Relaxed structures from a DFT study of Y on Rh's site at the 1/2⟨110⟩ 60° dislocation in Rh (Fm-3m)

They can include metastable forms and reference structures, such as a clean host or a free molecule. Learned potentials proposed many of the starting structures, and made any amorphous part.

The defect in the dipole's cell (Rh629Y), relaxed in PBEsol with the first 423 atoms held:
630
Lattice="40.6923 0 -0.6684 1.2043 26.2167 0.6924 0 0 8.0214" pbc="T T T"
Rh 39.639 9.877 -0.299
Rh 22.783 5.244 -0.15
Rh 38.204 7.618 -0.202
Rh 35.098 9.699 -0.171
Rh 36.579 11.949 -0.233
Rh 33.527 14.043 -0.163
Rh 33.828 0.95 -0.06
Rh 30.61 3.037 -0.112
Rh 35.337 3.162 -0.056
Rh 27.461 5.187 -0.125
Rh 32.133 5.243 -0.098
Rh 36.815 5.379 -0.078
Rh 24.398 7.395 -0.107
Rh 29.011 7.377 -0.102
Rh 19.806 7.525 -0.113
Rh 33.62 7.463 -0.122
Rh 25.966 9.565 -0.075
Rh 30.534 9.587 -0.102
Rh 21.406 9.667 -0.066
Rh 32.038 11.811 -0.119
Rh 38.6 1.124 0.007
Rh 40.088 3.338 0.003
Rh 2.021 7.829 0.24
Rh 33.509 24.956 0.602
Rh 0.868 5.543 0.703
Rh 35.343 20.712 0.672
Rh 36.815 22.917 0.705
Rh 38.303 25.131 0.701
Rh 2.701 1.299 0.774
Rh 40.088 20.876 0.786
Rh 41.566 23.092 0.764
Rh 7.524 1.367 0.937
Rh 4.237 3.482 0.891
Rh 40.325 14.306 0.942
Rh 38.699 18.637 0.91
Rh 12.33 1.321 1.006
Rh 9.119 3.534 1.036
Rh 40.47 7.722 1.049
Rh 38.845 12.043 1.031
Rh 37.264 16.377 1.008
Rh 13.991 3.427 1.091
Rh 5.761 5.64 1.101
Rh 37.373 9.78 1.11
Rh 35.793 14.118 1.095
Rh 34.191 18.426 1.138
Rh 31.446 0.884 1.229
Rh 25.124 5.201 1.198
Rh 29.797 5.202 1.227
Rh 20.435 5.313 1.179
Rh 34.471 5.305 1.249
Rh 15.682 5.508 1.171
Rh 10.679 5.668 1.161
Rh 22.096 7.448 1.227
Rh 26.704 7.371 1.234
Rh 31.317 7.41 1.23
Rh 35.918 7.533 1.186
Rh 17.535 7.624 1.223
Rh 13.092 7.872 1.235
Rh 32.817 9.634 1.207
Rh 34.31 11.87 1.167
Rh 36.211 1.033 1.312
Rh 32.972 3.09 1.255
Rh 37.709 3.246 1.306
Rh 39.172 5.462 1.281
Rh 8.712 7.89 1.279
Rh 23.683 9.601 1.267
Rh 28.251 9.561 1.252
Rh 19.139 9.757 1.275
Rh 14.644 9.988 1.295
Rh 10.167 10.113 1.344
Rh 29.769 11.771 1.255
Rh 16.198 12.118 1.341
Rh 4.257 7.856 1.431
Rh 5.706 10.07 1.444
Rh 7.198 12.293 1.428
Rh 11.697 12.292 1.371
Rh 13.247 14.443 1.402
Rh 8.709 14.504 1.432
Rh 2.382 25.305 1.436
Rh 2.685 12.212 1.54
Rh 4.172 14.444 1.496
Rh 1.112 16.556 1.548
Rh 5.676 16.668 1.478
Rh 10.244 16.691 1.451
Rh 2.59 18.792 1.498
Rh 7.199 18.879 1.478
Rh 11.812 18.861 1.483
Rh 4.077 21.012 1.474
Rh 8.749 21.069 1.501
Rh 5.6 23.218 1.488
Rh 7.151 25.407 1.544
Rh 1.209 9.975 1.613
Rh 10.326 23.24 1.551
Rh 11.919 25.398 1.622
Rh 34.413 22.821 1.972
Rh 35.906 25.035 1.999
Rh 0.304 1.219 2.051
Rh 1.797 3.434 2.077
Rh 37.731 20.793 2.1
Rh 39.194 23.009 2.075
Rh 40.692 25.222 2.07
Rh 5.11 1.342 2.204
Rh 40.986 18.722 2.196
Rh 9.931 1.367 2.315
Rh 6.673 3.512 2.323
Rh 3.327 5.594 2.303
Rh 41.111 12.137 2.288
Rh 39.531 16.474 2.272
Rh 36.434 18.532 2.334
Rh 11.568 3.517 2.406
Rh 39.639 9.877 2.374
Rh 36.579 11.949 2.441
Rh 38.059 14.212 2.351
Rh 35.003 16.28 2.438
Rh 22.783 5.244 2.524
Rh 27.461 5.187 2.549
Rh 18.073 5.403 2.511
Rh 13.223 5.612 2.504
Rh 8.193 5.663 2.482
Rh 38.204 7.618 2.472
Rh 35.098 9.699 2.502
Rh 33.527 14.043 2.511
Rh 33.828 0.95 2.613
Rh 30.61 3.037 2.562
Rh 35.337 3.162 2.617
Rh 32.133 5.243 2.576
Rh 36.815 5.379 2.596
Rh 24.398 7.395 2.567
Rh 29.011 7.377 2.572
Rh 19.806 7.525 2.561
Rh 33.62 7.463 2.552
Rh 15.296 7.746 2.563
Rh 10.905 7.923 2.589
Rh 25.966 9.565 2.599
Rh 30.534 9.587 2.572
Rh 21.406 9.667 2.608
Rh 16.886 9.868 2.619
Rh 32.038 11.811 2.554
Rh 38.6 1.124 2.681
Rh 40.088 3.338 2.677
Rh 6.492 7.859 2.666
Rh 7.936 10.096 2.723
Rh 12.404 10.082 2.652
Rh 13.949 12.223 2.691
Rh 9.446 12.31 2.731
Rh 4.946 12.263 2.812
Rh 6.442 14.485 2.795
Rh 10.978 14.492 2.751
Rh 3.393 16.621 2.843
Rh 7.96 16.694 2.798
Rh 12.528 16.655 2.783
Rh 4.893 18.845 2.82
Rh 9.506 18.885 2.816
Rh 1.739 20.95 2.801
Rh 6.413 21.054 2.822
Rh 3.238 23.165 2.794
Rh 4.764 25.371 2.82
Rh 2.021 7.829 2.913
Rh 3.464 10.04 2.855
Rh 1.901 14.385 2.884
Rh 11.086 21.055 2.852
Rh 7.963 23.243 2.859
Rh 12.687 23.206 2.908
Rh 9.538 25.418 2.928
Rh 35.343 20.712 3.346
Rh 33.509 24.956 3.276
Rh 2.701 1.299 3.447
Rh 0.868 5.543 3.376
Rh 36.815 22.917 3.379
Rh 41.566 23.092 3.438
Rh 38.303 25.131 3.375
Rh 40.088 20.876 3.459
Rh 7.524 1.367 3.611
Rh 4.237 3.482 3.565
Rh 40.325 14.306 3.616
Rh 38.699 18.637 3.584
Rh 12.33 1.321 3.679
Rh 9.119 3.534 3.71
Rh 40.47 7.722 3.722
Rh 38.845 12.043 3.705
Rh 37.264 16.377 3.682
Rh 13.991 3.427 3.765
Rh 15.682 5.508 3.845
Rh 5.761 5.64 3.775
Rh 10.679 5.668 3.835
Rh 37.373 9.78 3.784
Rh 34.31 11.87 3.84
Rh 35.793 14.118 3.769
Rh 34.191 18.426 3.811
Rh 31.446 0.884 3.903
Rh 32.972 3.09 3.929
Rh 25.124 5.201 3.871
Rh 29.797 5.202 3.901
Rh 20.435 5.313 3.852
Rh 34.471 5.305 3.923
Rh 22.096 7.448 3.901
Rh 26.704 7.371 3.908
Rh 31.317 7.41 3.904
Rh 35.918 7.533 3.86
Rh 17.535 7.624 3.897
Rh 13.092 7.872 3.909
Rh 23.683 9.601 3.941
Rh 28.251 9.561 3.926
Rh 32.817 9.634 3.881
Rh 19.139 9.757 3.949
Rh 29.769 11.771 3.929
Rh 36.211 1.033 3.985
Rh 37.709 3.246 3.98
Rh 39.172 5.462 3.955
Rh 8.712 7.89 3.953
Rh 14.644 9.988 3.969
Rh 10.167 10.113 4.018
Rh 16.198 12.118 4.015
Rh 11.697 12.292 4.044
Rh 4.257 7.856 4.105
Rh 5.706 10.07 4.117
Rh 7.198 12.293 4.102
Rh 13.247 14.443 4.076
Rh 8.709 14.504 4.106
Rh 10.244 16.691 4.125
Rh 4.077 21.012 4.148
Rh 2.382 25.305 4.11
Rh 2.685 12.212 4.213
Rh 4.172 14.444 4.17
Rh 1.112 16.556 4.222
Rh 5.676 16.668 4.152
Rh 2.59 18.792 4.172
Rh 7.199 18.879 4.152
Rh 11.812 18.861 4.156
Rh 8.749 21.069 4.175
Rh 5.6 23.218 4.161
Rh 10.326 23.24 4.225
Rh 7.151 25.407 4.217
Rh 1.209 9.975 4.286
Rh 11.919 25.398 4.295
Rh 34.413 22.821 4.646
Rh 0.304 1.219 4.725
Rh 39.194 23.009 4.749
Rh 35.906 25.035 4.672
Rh 40.692 25.222 4.744
Rh 1.797 3.434 4.751
Rh 37.731 20.793 4.774
Rh 5.11 1.342 4.877
Rh 39.531 16.474 4.946
Rh 40.986 18.722 4.87
Rh 9.931 1.367 4.989
Rh 6.672 3.512 4.996
Rh 3.327 5.594 4.977
Rh 39.639 9.877 5.048
Rh 41.111 12.137 4.962
Rh 38.059 14.212 5.025
Rh 36.434 18.532 5.008
Rh 11.568 3.517 5.079
Rh 38.204 7.618 5.146
Rh 36.579 11.949 5.114
Rh 35.003 16.28 5.112
Rh 30.61 3.037 5.236
Rh 22.783 5.244 5.198
Rh 27.461 5.187 5.223
Rh 32.133 5.243 5.25
Rh 18.073 5.403 5.184
Rh 13.223 5.612 5.177
Rh 8.193 5.663 5.156
Rh 24.398 7.395 5.241
Rh 29.011 7.377 5.246
Rh 19.806 7.525 5.234
Rh 33.62 7.463 5.226
Rh 15.296 7.746 5.237
Rh 30.534 9.587 5.246
Rh 35.098 9.699 5.176
Rh 32.038 11.811 5.228
Rh 33.527 14.043 5.185
Rh 33.828 0.95 5.287
Rh 35.337 3.162 5.291
Rh 40.088 3.338 5.35
Rh 36.815 5.379 5.27
Rh 6.492 7.859 5.34
Rh 10.905 7.923 5.263
Rh 25.966 9.565 5.272
Rh 21.406 9.667 5.282
Rh 16.886 9.868 5.293
Rh 12.404 10.082 5.325
Rh 38.6 1.124 5.354
Rh 7.936 10.096 5.397
Rh 13.949 12.223 5.365
Rh 9.446 12.31 5.404
Rh 10.978 14.492 5.425
Rh 3.464 10.04 5.529
Rh 4.946 12.263 5.486
Rh 6.442 14.485 5.469
Rh 3.393 16.621 5.517
Rh 7.96 16.694 5.472
Rh 12.528 16.655 5.456
Rh 4.893 18.845 5.494
Rh 9.506 18.885 5.49
Rh 1.739 20.95 5.475
Rh 6.413 21.054 5.496
Rh 11.086 21.055 5.526
Rh 3.238 23.165 5.468
Rh 7.963 23.243 5.533
Rh 4.764 25.371 5.494
Rh 2.021 7.829 5.587
Rh 1.901 14.385 5.557
Rh 12.687 23.206 5.582
Rh 9.538 25.418 5.602
Rh 33.509 24.956 5.95
Rh 0.868 5.543 6.05
Rh 35.343 20.712 6.02
Rh 38.303 25.131 6.049
Rh 2.701 1.299 6.121
Rh 40.088 20.876 6.133
Rh 36.815 22.917 6.052
Rh 41.566 23.092 6.112
Rh 4.237 3.482 6.239
Rh 7.524 1.367 6.284
Rh 40.325 14.306 6.29
Rh 38.699 18.637 6.258
Rh 12.33 1.321 6.353
Rh 13.991 3.427 6.438
Rh 9.119 3.534 6.383
Rh 5.761 5.64 6.449
Rh 40.47 7.722 6.396
Rh 38.845 12.043 6.378
Rh 35.793 14.118 6.442
Rh 37.264 16.377 6.356
Rh 25.124 5.201 6.545
Rh 20.435 5.313 6.526
Rh 15.682 5.508 6.518
Rh 10.679 5.668 6.509
Rh 35.918 7.533 6.533
Rh 37.373 9.78 6.457
Rh 34.31 11.87 6.514
Rh 34.191 18.426 6.485
Rh 31.446 0.884 6.576
Rh 32.972 3.09 6.603
Rh 29.797 5.202 6.575
Rh 34.471 5.305 6.596
Rh 39.172 5.462 6.629
Rh 22.096 7.448 6.574
Rh 26.704 7.371 6.581
Rh 31.317 7.41 6.577
Rh 17.535 7.624 6.571
Rh 8.712 7.89 6.627
Rh 13.092 7.872 6.583
Rh 23.683 9.601 6.614
Rh 28.251 9.561 6.599
Rh 32.817 9.634 6.554
Rh 19.139 9.757 6.622
Rh 14.644 9.988 6.643
Rh 29.769 11.771 6.602
Rh 36.211 1.033 6.659
Rh 37.709 3.246 6.654
Rh 10.167 10.113 6.691
Rh 16.198 12.118 6.689
Rh 11.697 12.292 6.718
Rh 4.257 7.856 6.778
Rh 5.706 10.071 6.791
Rh 7.198 12.293 6.775
Rh 4.172 14.444 6.843
Rh 13.247 14.443 6.75
Rh 8.709 14.504 6.78
Rh 5.676 16.668 6.826
Rh 10.244 16.691 6.799
Rh 2.59 18.792 6.846
Rh 7.199 18.879 6.826
Rh 11.812 18.861 6.83
Rh 4.077 21.012 6.821
Rh 8.749 21.069 6.848
Rh 5.6 23.218 6.835
Rh 2.382 25.305 6.784
Rh 2.685 12.212 6.887
Rh 1.112 16.556 6.895
Rh 10.326 23.24 6.898
Rh 7.151 25.407 6.891
Rh 1.209 9.975 6.96
Rh 11.919 25.398 6.969
Rh 34.413 22.821 7.319
Rh 35.906 25.035 7.346
Rh 0.304 1.219 7.398
Rh 1.797 3.434 7.424
Rh 37.731 20.793 7.447
Rh 39.194 23.009 7.422
Rh 40.692 25.222 7.417
Rh 40.986 18.722 7.544
Rh 5.11 1.342 7.551
Rh 41.111 12.137 7.635
Rh 39.531 16.474 7.62
Rh 9.931 1.367 7.662
Rh 6.672 3.512 7.67
Rh 3.327 5.594 7.651
Rh 38.059 14.212 7.698
Rh 36.434 18.532 7.681
Rh 11.568 3.517 7.753
Rh 8.193 5.663 7.829
Rh 35.003 16.28 7.785
Rh 18.073 5.403 7.858
Rh 13.223 5.612 7.851
Rh 15.296 7.746 7.911
Rh 10.905 7.924 7.936
Rh 6.492 7.859 8.014
Rh 16.886 9.868 7.967
Rh 12.404 10.082 7.999
Rh 13.949 12.223 8.038
Rh 7.936 10.096 8.07
Rh 9.446 12.31 8.078
Rh 6.442 14.485 8.143
Rh 10.978 14.492 8.1
Rh 7.96 16.694 8.146
Rh 12.528 16.655 8.131
Rh 1.739 20.95 8.149
Rh 3.238 23.165 8.142
Rh 3.464 10.04 8.202
Rh 4.946 12.263 8.16
Rh 1.901 14.385 8.232
Rh 3.393 16.621 8.191
Rh 4.893 18.845 8.168
Rh 9.506 18.885 8.164
Rh 6.413 21.054 8.171
Rh 11.086 21.055 8.2
Rh 7.963 23.243 8.207
Rh 4.764 25.371 8.168
Rh 12.687 23.206 8.256
Rh 9.538 25.418 8.276
Rh 19.521 1.015 -0.28
Rh 24.294 0.861 -0.237
Rh 29.068 0.858 -0.162
Rh 25.887 3.019 -0.172
Rh 21.159 3.115 -0.207
Rh 27.503 11.752 -0.057
Rh 29.013 13.965 -0.054
Rh 22.964 11.805 -0.028
Rh 24.516 13.945 -0.001
Rh 26.036 16.15 0.027
Rh 27.488 18.378 0.095
Rh 23.091 18.27 0.172
Rh 25.703 20.594 0.247
Rh 30.479 20.615 0.288
Rh 22.193 22.868 0.319
Rh 27.149 22.746 0.368
Rh 23.891 24.932 0.379
Rh 31.988 22.776 0.497
Rh 28.716 24.907 0.456
Rh 17.126 1.122 1.042
Rh 26.675 0.841 1.13
Rh 21.916 0.915 1.076
Rh 23.524 3.05 1.146
Rh 18.78 3.207 1.118
Rh 28.246 3.014 1.193
Rh 31.266 13.991 1.236
Rh 32.746 16.213 1.193
Rh 25.236 11.757 1.298
Rh 20.697 11.888 1.319
Rh 26.765 13.949 1.316
Rh 28.269 16.165 1.322
Rh 22.256 14.01 1.356
Rh 17.76 14.251 1.383
Rh 23.813 16.115 1.402
Rh 19.318 16.384 1.428
Rh 14.802 16.588 1.442
Rh 29.719 18.39 1.376
Rh 25.284 18.346 1.453
Rh 20.909 18.52 1.478
Rh 16.396 18.729 1.488
Rh 13.421 21.012 1.528
Rh 22.951 20.61 1.566
Rh 28.096 20.598 1.586
Rh 18.094 20.855 1.551
Rh 24.632 22.708 1.647
Rh 19.808 22.947 1.614
Rh 15.047 23.144 1.587
Rh 29.57 22.759 1.746
Rh 26.287 24.884 1.75
Rh 21.466 25.052 1.707
Rh 16.683 25.251 1.659
Rh 32.899 20.659 1.761
Rh 31.111 24.92 1.856
Rh 24.292 0.854 2.435
Rh 19.525 1.01 2.394
Rh 14.729 1.229 2.364
Rh 16.391 3.314 2.442
Rh 29.062 0.853 2.511
Rh 25.884 3.017 2.502
Rh 21.157 3.117 2.467
Rh 22.965 11.803 2.646
Rh 27.503 11.753 2.616
Rh 29.013 13.964 2.619
Rh 30.503 16.182 2.603
Rh 31.954 18.393 2.614
Rh 18.443 11.997 2.666
Rh 24.515 13.951 2.676
Rh 20.006 14.133 2.707
Rh 15.507 14.359 2.729
Rh 26.046 16.149 2.701
Rh 21.558 16.253 2.75
Rh 17.068 16.497 2.774
Rh 23.111 18.336 2.806
Rh 27.491 18.38 2.768
Rh 18.668 18.629 2.825
Rh 14.109 18.807 2.823
Rh 25.576 20.587 2.893
Rh 20.493 20.752 2.879
Rh 15.766 20.945 2.872
Rh 17.422 23.059 2.937
Rh 30.482 20.617 2.961
Rh 27.115 22.719 3.035
Rh 22.219 22.821 2.968
Rh 19.069 25.148 3.012
Rh 14.298 25.341 2.98
Rh 23.885 24.919 3.057
Rh 28.695 24.893 3.125
Rh 31.996 22.777 3.17
Rh 17.126 1.122 3.718
Rh 26.673 0.839 3.8
Rh 21.917 0.916 3.751
Rh 23.524 3.05 3.818
Rh 18.78 3.208 3.788
Rh 28.246 3.014 3.866
Rh 31.265 13.991 3.91
Rh 32.746 16.213 3.867
Rh 25.236 11.758 3.97
Rh 20.698 11.889 3.992
Rh 26.765 13.949 3.991
Rh 22.255 14.013 4.03
Rh 28.269 16.164 3.997
Rh 17.759 14.25 4.055
Rh 23.814 16.12 4.052
Rh 19.317 16.384 4.102
Rh 14.802 16.588 4.115
Rh 25.286 18.345 4.137
Rh 29.72 18.39 4.051
Rh 20.909 18.522 4.167
Rh 16.395 18.728 4.163
Rh 22.927 20.584 4.181
Rh 28.107 20.595 4.241
Rh 18.094 20.853 4.205
Rh 13.422 21.012 4.199
Rh 24.629 22.696 4.347
Rh 19.809 22.947 4.28
Rh 15.047 23.144 4.262
Rh 16.683 25.251 4.335
Rh 32.901 20.659 4.435
Rh 29.577 22.76 4.417
Rh 26.281 24.882 4.422
Rh 21.463 25.057 4.355
Rh 31.115 24.922 4.527
Rh 14.73 1.229 5.038
Rh 24.291 0.86 5.107
Rh 19.521 1.017 5.07
Rh 21.158 3.115 5.14
Rh 16.392 3.315 5.116
Rh 29.069 0.859 5.185
Rh 25.886 3.019 5.175
Rh 22.964 11.805 5.32
Rh 27.502 11.752 5.29
Rh 18.442 11.994 5.339
Rh 29.013 13.965 5.293
Rh 30.502 16.183 5.278
Rh 31.954 18.393 5.288
Rh 24.515 13.947 5.352
Rh 20.003 14.123 5.38
Rh 15.507 14.358 5.403
Rh 26.037 16.149 5.377
Rh 21.549 16.231 5.424
Rh 17.065 16.497 5.447
Rh 23.095 18.263 5.429
Rh 27.49 18.379 5.441
Rh 18.667 18.63 5.499
Rh 14.11 18.808 5.497
Rh 25.727 20.585 5.538
Rh 20.451 20.744 5.548
Rh 15.759 20.944 5.547
Rh 30.481 20.615 5.634
Rh 22.177 22.874 5.624
Rh 17.422 23.053 5.611
Rh 27.161 22.748 5.704
Rh 23.885 24.927 5.73
Rh 19.076 25.144 5.687
Rh 14.298 25.34 5.654
Rh 31.988 22.777 5.843
Rh 28.721 24.907 5.796
Rh 21.912 0.915 6.424
Rh 17.128 1.12 6.39
Rh 26.683 0.848 6.476
Rh 28.249 3.017 6.54
Rh 23.524 3.05 6.493
Rh 18.781 3.207 6.464
Rh 32.746 16.213 6.541
Rh 25.236 11.757 6.644
Rh 31.265 13.991 6.584
Rh 20.698 11.889 6.666
Rh 26.765 13.948 6.664
Rh 22.256 14.017 6.704
Rh 17.759 14.248 6.729
Rh 23.804 16.149 6.743
Rh 28.267 16.164 6.67
Rh 29.718 18.394 6.727
Rh 19.308 16.366 6.774
Rh 14.803 16.589 6.79
Rh 25.276 18.372 6.807
Rh 20.906 18.494 6.83
Rh 16.401 18.732 6.836
Y 23.116 20.622 6.878
Rh 28.077 20.601 6.925
Rh 18.116 20.855 6.889
Rh 13.421 21.012 6.874
Rh 15.05 23.143 6.935
Rh 24.785 22.805 7.022
Rh 19.826 22.941 6.958
Rh 21.476 25.038 7.041
Rh 16.684 25.25 7.008
Rh 32.893 20.659 7.108
Rh 29.572 22.757 7.092
Rh 26.347 24.934 7.1
Rh 31.115 24.921 7.202
Rh 14.73 1.229 7.711
Rh 16.392 3.315 7.79
Rh 30.503 16.183 7.95
Rh 18.442 11.994 8.013
Rh 31.954 18.393 7.962
Rh 20.004 14.121 8.055
Rh 15.507 14.359 8.077
Rh 21.548 16.229 8.096
Rh 17.066 16.498 8.121
Rh 18.669 18.631 8.174
Rh 14.11 18.807 8.171
Rh 20.458 20.748 8.238
Rh 15.759 20.944 8.218
Rh 17.423 23.053 8.284
Rh 14.298 25.341 8.328
Rh 19.076 25.144 8.36
